Relaxed structures: Fm-3m Al(111) on Cmc21 Mg2PN3(100)

4 cells of Al(111) on 1 of Mg2PN3(100), with [1-21] along [001]; the film is strained by +0.2% and −3.8% in the plane and +1.7% along its normal. The learned potential PET-MAD placed the film on the substrate, for up to three pairs of terminations. DFT then relaxed up to 6 Å on each side of the interface, with the rest of the substrate held and the rest of the film rigid, and the same atoms of each slab alone.

The interface (Al24Mg16N24P8), relaxed in r2SCAN+rVV10:
72
Lattice="4.6866 0 0 0 5.6369 0 0 0 46.08" pbc="T T F"
Mg 2.381 1.897 7.082
Mg 0.037 3.744 7.083
N 4.471 1.73 7.186
N 2.129 3.909 7.188
N 1.771 0.615 8.577
P 0.104 0.933 8.553
P 2.447 4.706 8.555
N 4.113 5.025 8.578
N 4.456 1.713 9.943
N 2.111 3.925 9.943
Mg 2.335 1.876 10.171
Mg 4.677 3.761 10.169
Mg 4.679 0.936 11.845
Mg 2.336 4.701 11.845
N 2.107 1.11 12.067
N 4.45 4.527 12.067
P 2.444 1.905 13.43
N 4.107 2.199 13.43
N 1.763 3.438 13.43
P 0.101 3.732 13.43
N 2.107 1.11 14.793
N 4.45 4.527 14.793
Mg 4.679 0.936 15.015
Mg 2.336 4.701 15.015
Mg 2.336 1.882 16.694
Mg 4.679 3.755 16.694
N 4.45 1.709 16.916
N 2.107 3.928 16.916
N 1.763 0.62 18.279
P 0.101 0.913 18.279
P 2.444 4.724 18.279
N 4.107 5.017 18.279
N 4.45 1.709 19.642
N 2.107 3.928 19.642
Mg 2.334 1.882 19.862
Mg 4.678 3.755 19.864
Mg 4.682 0.933 21.545
Mg 2.338 4.702 21.547
N 2.107 1.109 21.768
N 4.45 4.528 21.771
P 2.451 1.915 23.122
N 4.116 2.188 23.126
N 1.772 3.446 23.127
P 0.107 3.719 23.125
N 2.111 1.122 24.498
N 4.456 4.509 24.504
Mg 4.65 0.945 24.756
Mg 2.307 4.686 24.761
Al 2.207 1.898 26.378
Al 4.553 3.744 26.391
Al 4.52 0.837 27.498
Al 2.178 4.843 27.502
Al 3.744 2.19 29.642
Al 1.452 0.758 29.665
Al 1.4 3.514 29.654
Al 3.794 4.945 29.671
Al 3.038 0.737 32.006
Al 0.695 2.146 32.006
Al 3.038 3.556 32.006
Al 0.695 4.965 32.006
Al 4.6 0.737 34.34
Al 2.257 2.146 34.34
Al 4.6 3.556 34.34
Al 2.257 4.965 34.34
Al 1.51 0.733 36.672
Al 3.853 2.142 36.672
Al 1.51 3.551 36.672
Al 3.853 4.961 36.672
Al 3.09 0.726 39.02
Al 0.746 2.135 39.02
Al 3.09 3.544 39.02
Al 0.746 4.954 39.02

The strained slab of Fm-3m Al(111) alone (Al24), relaxed in r2SCAN+rVV10:
24
Lattice="4.6866 0 0 0 5.6369 0 0 0 25.6" pbc="T T F"
Al 4.511 0.738 6.991
Al 2.168 2.147 6.991
Al 4.511 3.556 6.991
Al 2.168 4.965 6.991
Al 1.415 0.738 9.317
Al 3.759 2.147 9.317
Al 1.415 3.557 9.317
Al 3.759 4.966 9.317
Al 3.021 0.738 11.632
Al 0.678 2.147 11.632
Al 3.021 3.556 11.632
Al 0.678 4.966 11.632
Al 4.583 0.738 13.967
Al 2.24 2.147 13.967
Al 4.583 3.556 13.967
Al 2.24 4.966 13.967
Al 1.493 0.734 16.298
Al 3.836 2.143 16.298
Al 1.493 3.552 16.298
Al 3.836 4.962 16.298
Al 3.073 0.727 18.646
Al 0.729 2.136 18.646
Al 3.073 3.545 18.646
Al 0.729 4.954 18.646
